Relaxed point defects in Sr2In3Al (P3m1)

Each is one defect in a periodic cell, named by the atoms that it adds and removes. Nearby atoms may have rearranged, and its site needn't be the most stable one. Unless it was free, the lattice is the bulk crystal's, which may come from another functional.

One In vacancy (Al8In23Sr16), relaxed in r2SCAN:
47
Lattice="4.9637 8.5974 0 4.9637 -8.5974 0 0 0 -16.1194" pbc="T T T"
Sr 4.964 0 -16.117
In 4.964 -5.732 -14.416
In 2.481 -1.433 -14.409
In 7.446 -1.433 -14.409
In 4.964 2.866 -14.409
Al 4.964 -2.867 -13.709
Al 2.481 1.433 -13.709
Al 7.446 1.433 -13.709
Al 4.964 5.732 -13.721
Sr 4.964 0 -12.124
Sr 2.487 4.302 -12.12
Sr 7.441 4.302 -12.12
Sr 4.964 8.592 -12.12
In 4.964 -2.91 -10.493
In 2.443 1.455 -10.493
In 7.484 1.455 -10.493
In 4.964 5.732 -10.463
In 2.485 -1.431 -9.719
In 7.442 -1.431 -9.719
In 4.964 2.862 -9.719
Sr 4.964 -8.342 -8.152
Sr 2.703 -4.426 -8.152
Sr 7.225 -4.426 -8.152
Sr 4.964 0 -8.055
In 2.44 -1.457 -6.429
In 7.488 -1.457 -6.429
In 4.964 2.914 -6.429
In 4.964 -5.732 -6.016
Al 4.964 -2.871 -5.668
Al 2.477 1.436 -5.668
Al 7.45 1.436 -5.668
Al 4.964 5.732 -5.74
Sr 4.964 0 -4.093
Sr 2.519 4.32 -4.076
Sr 7.409 4.32 -4.076
Sr 4.964 8.555 -4.076
In 4.964 -2.863 -2.458
In 2.484 1.432 -2.458
In 7.443 1.432 -2.458
In 4.964 5.732 -2.44
In 4.964 -5.732 -1.69
In 2.483 -1.432 -1.658
In 7.444 -1.432 -1.658
In 4.964 2.864 -1.658
Sr 4.964 -8.587 -0.003
Sr 2.491 -4.304 -0.003
Sr 7.436 -4.304 -0.003
